Relaxed surfaces of ThGePt (F-43m)

Miller indices refer to the conventional cell with roughly a = 6.6 Å. A slab's termination, or an adsorbate's site, needn't be the most stable one. Unless it was free, the lattice is the bulk crystal's, which may come from another functional.

A (100) slab (10 Ge, 10 Pt and 10 Th atoms), relaxed in r2SCAN:
30
Lattice="6.6222 0 0 0 6.6222 0 0 0 32.1755" pbc="T T F"
Pt 1.656 4.967 8.62
Ge 3.325 0.014 9.534
Th 6.46 0.161 9.476
Th 3.473 3.15 9.476
Ge 6.608 3.297 9.534
Pt 1.656 1.656 11.126
Pt 4.967 4.967 11.129
Ge 6.6 0.02 12.751
Th 0.015 3.325 12.791
Ge 3.333 3.291 12.751
Th 3.296 6.608 12.791
Pt 4.967 1.656 14.403
Pt 1.656 4.967 14.47
Ge 3.307 0 16.088
Th 6.608 0 16.088
Ge 0.005 3.311 16.088
Th 3.326 3.311 16.088
Pt 1.656 1.656 17.705
Pt 4.967 4.967 17.772
Th 3.296 0.014 19.385
Th 0.015 3.297 19.385
Ge 3.333 3.331 19.424
Ge 6.6 6.602 19.424
Pt 4.967 1.656 21.047
Pt 1.656 4.967 21.049
Ge 6.608 3.325 22.642
Ge 3.325 6.608 22.642
Th 3.473 3.472 22.699
Th 6.46 6.461 22.699
Pt 1.656 1.656 23.555

A (100) slab (5 Ge, 5 Pt and 5 Th atoms), relaxed in r2SCAN with the first 6 atoms held:
15
Lattice="4.6826 0 0 0 4.6826 0 0 0 30.5199" pbc="T T F"
Th 0 0 12.777
Ge 2.341 2.341 12.777
Pt 0 2.341 14.432
Ge 0 0 16.088
Th 2.341 2.341 16.088
Pt 2.341 0 17.743
Pt 0 2.341 8.248
Ge 0 0 9.358
Th 2.341 2.341 9.522
Pt 2.341 0 11.182
Th 0 0 19.385
Ge 2.341 2.341 19.415
Pt 0 2.341 21.05
Ge 0 0 22.645
Th 2.341 2.341 22.671

A (111) slab (4 Ge, 4 Pt and 4 Th atoms), relaxed in r2SCAN with the first 6 atoms held:
12
Lattice="4.6826 0 0 -2.3413 4.0552 0 0 0 29.0016" pbc="T T F"
Ge 2.341 1.352 11.633
Pt 0 0 12.589
Th 0 2.703 13.545
Ge 0 0 15.457
Pt 0 2.703 16.412
Th 2.341 1.352 17.368
Ge 0 2.703 8.181
Pt 2.341 1.352 8.8
Th 0 0 9.704
Ge 0 2.703 19.228
Pt 2.341 1.352 20.315
Th 0 0 21.09

A (110) slab (7 Ge, 7 Pt and 7 Th atoms), relaxed in r2SCAN:
21
Lattice="4.6826 0 0 0 6.6222 0 0 0 29.6678" pbc="T T F"
Th 0 6.504 7.747
Ge 0 3.112 7.891
Pt 2.341 1.494 8.065
Th 2.341 3.328 10.142
Pt 0 5.076 10.115
Ge 2.341 6.582 10.121
Th 0 0.083 12.474
Pt 2.341 1.73 12.54
Ge 0 3.395 12.488
Ge 2.341 0.09 14.834
Th 2.341 3.418 14.834
Pt 0 5.098 14.834
Pt 2.341 1.73 17.128
Th 0 0.083 17.193
Ge 0 3.395 17.179
Th 2.341 3.328 19.525
Ge 2.341 6.582 19.546
Pt 0 5.076 19.553
Pt 2.341 1.494 21.603
Ge 0 3.112 21.777
Th 0 6.504 21.921

A (311) slab (16 Ge, 16 Pt and 16 Th atoms), relaxed in r2SCAN with the first 22 atoms held:
48
Lattice="8.1105 0 0 2.7035 8.9665 0 0 0 31.5933" pbc="T T F"
Ge 6.759 0.408 12.302
Ge 8.11 4.891 12.302
Th 1.352 2.038 13.301
Th 2.703 6.521 13.301
Pt 6.759 2.853 13.8
Pt 8.11 7.336 13.8
Ge 4.055 3.668 14.299
Ge 5.407 8.151 14.299
Th 5.407 0.815 15.297
Th 6.759 5.298 15.297
Pt 2.703 1.63 15.797
Pt 4.055 6.114 15.797
Ge 8.11 2.445 16.296
Ge 9.462 6.929 16.296
Th 2.703 4.076 17.294
Th 4.055 8.559 17.294
Pt 6.759 0.408 17.793
Pt 8.11 4.891 17.793
Ge 4.055 1.223 18.292
Ge 5.407 5.706 18.292
Th 6.759 2.853 19.291
Th 8.11 7.336 19.291
Pt 1.331 2.036 8.526
Ge 7.081 2.74 8.794
Ge 8.284 7.286 8.826
Th 1.654 4.658 9.216
Th 2.833 8.65 9.206
Pt 7.132 5.202 9.848
Pt 5.726 0.695 9.877
Ge 2.889 1.587 10.394
Ge 4.131 6.086 10.406
Th 5.405 3.284 11.314
Th 6.693 7.738 11.349
Pt 2.659 4.096 11.807
Pt 3.949 8.582 11.8
Pt 4.024 3.612 19.802
Pt 5.421 8.224 19.785
Ge 1.405 4.439 20.248
Ge 0.024 0.03 20.275
Th 4.104 6.124 21.251
Th 2.892 1.558 21.455
Pt 8.264 2.34 21.775
Pt 9.552 7.047 21.785
Ge 5.491 3.205 22.247
Ge 6.869 7.753 22.288
Th 6.613 0.508 23.093
Th 8.432 4.818 23.118
Pt 5.915 5.543 23.228
